Relaxed crystal structures

ZrBe2P2 (P63/mmc), relaxed in r2SCAN:
{"group": "P6_3/mmc", "cell": {"a": 3.646, "c": 12.255}, "sites": [["Zr", "2b", 0, 0, 0.25], ["Be", "4f", "1/3", "2/3", 0.9277], ["P", "4f", "1/3", "2/3", 0.1103]]}

Be2BP2 (P2/m), relaxed in r2SCAN:
{"group": "P2/m", "cell": {"a": 6.146, "b": 3.424, "c": 6.393, "beta": 99.54}, "sites": [["B", "2m", 1.0026, 0, 0.1328], ["Be", "2m", 0.3538, 0, 0.6696], ["Be", "2n", 0.8355, 0.5, 0.5573], ["P", "2m", 0.2998, 0, 0.3188], ["P", "2n", 0.8401, 0.5, 0.2187]]}

ZrBe2Si2 (P-3m1), relaxed in r2SCAN:
{"group": "P-3m1", "cell": {"a": 3.799, "c": 5.898}, "sites": [["Zr", "1a", 0, 0, 0], ["Be", "2d", "1/3", "2/3", 0.6985], ["Si", "2d", "1/3", "2/3", 0.2902]]}

TiBe2Si2 (P-3m1), relaxed in r2SCAN:
{"group": "P-3m1", "cell": {"a": 3.734, "c": 5.549}, "sites": [["Ti", "1a", 0, 0, 0], ["Be", "2d", "1/3", "2/3", 0.7238], ["Si", "2d", "1/3", "2/3", 0.2848]]}

TiBe2P2 (P63/mmc), relaxed in r2SCAN:
{"group": "P6_3/mmc", "cell": {"a": 3.589, "c": 11.643}, "sites": [["Ti", "2b", 0, 0, 0.25], ["Be", "4f", "1/3", "2/3", 0.9259], ["P", "4f", "1/3", "2/3", 0.1172]]}

ZnBe2N2 (Imm2), relaxed in r2SCAN:
{"group": "Imm2", "cell": {"a": 2.94, "b": 10.11, "c": 3.897}, "sites": [["Zn", "2a", 0, 0, 0], ["Be", "4d", 0, 0.2711, 0.3069], ["N", "4d", 0, 0.1785, -0.047]]}
